Relaxed surfaces of Mg2IrGe (P63/mmc)

Miller indices refer to the conventional cell with roughly a = 4.3 Å, c = 8.8 Å. A slab's termination, or an adsorbate's site, needn't be the most stable one. Unless it was free, the lattice is the bulk crystal's, which may come from another functional.

A (11-20) slab (8 Ge, 8 Ir and 16 Mg atoms), relaxed in r2SCAN:
32
Lattice="7.3965 0 0 0 8.7452 0 0 0 20.7256" pbc="T T F"
Mg 4.992 0.618 7.039
Mg 4.992 3.754 7.039
Mg 2.405 4.991 7.039
Mg 2.405 8.127 7.039
Ge 0.255 2.186 7.093
Ge 7.141 6.559 7.093
Ir 2.622 2.186 7.377
Ir 4.775 6.559 7.377
Ir 6.189 2.186 9.145
Ir 1.208 6.559 9.145
Mg 1.259 0.708 9.273
Mg 1.259 3.664 9.273
Mg 6.138 5.081 9.273
Mg 6.138 8.037 9.273
Ge 3.736 2.186 9.446
Ge 3.661 6.559 9.446
Ge 0.038 2.186 11.279
Ge 7.359 6.559 11.279
Mg 4.957 0.708 11.453
Mg 4.957 3.664 11.453
Mg 2.439 5.081 11.453
Mg 2.439 8.037 11.453
Ir 2.491 2.186 11.581
Ir 4.906 6.559 11.581
Ir 6.32 2.186 13.348
Ir 1.076 6.559 13.348
Ge 3.954 2.186 13.633
Ge 3.443 6.559 13.633
Mg 1.293 0.618 13.686
Mg 1.293 3.754 13.686
Mg 6.103 4.991 13.686
Mg 6.103 8.127 13.686

A (11-20) slab with H added as an adsorbate (8 Ge, 1 H, 8 Ir and 16 Mg atoms), relaxed in r2SCAN with the first 16 atoms held:
33
Lattice="7.3965 0 0 0 8.7452 0 0 0 20.7256" pbc="T T F"
Mg 4.992 0.618 5.789
Ge 0.255 2.186 5.843
Mg 4.992 3.754 5.789
Mg 2.405 4.991 5.789
Ge 7.141 6.559 5.843
Mg 2.405 8.127 5.789
Ir 2.622 2.186 6.127
Ir 4.775 6.559 6.127
Ir 6.189 2.186 7.895
Ir 1.208 6.559 7.895
Mg 1.259 0.708 8.023
Mg 1.259 3.664 8.023
Mg 6.138 5.081 8.023
Mg 6.138 8.037 8.023
Ge 3.736 2.186 8.196
Ge 3.661 6.559 8.196
Ge 0.05 2.188 10.017
Ge 7.381 6.562 10.087
Mg 4.955 0.7 10.2
Mg 4.951 3.675 10.201
Mg 2.422 5.088 10.199
Mg 2.426 8.03 10.2
Ir 4.931 6.559 10.271
Ir 2.504 2.185 10.361
Ir 6.366 2.188 12.083
Ir 1.093 6.559 12.242
Ge 3.48 6.555 12.281
Ge 4.015 2.185 12.403
Mg 6.161 5.003 12.384
Mg 6.162 8.114 12.384
Mg 1.349 0.62 12.462
Mg 1.35 3.754 12.463
H 7.218 6.558 13.384
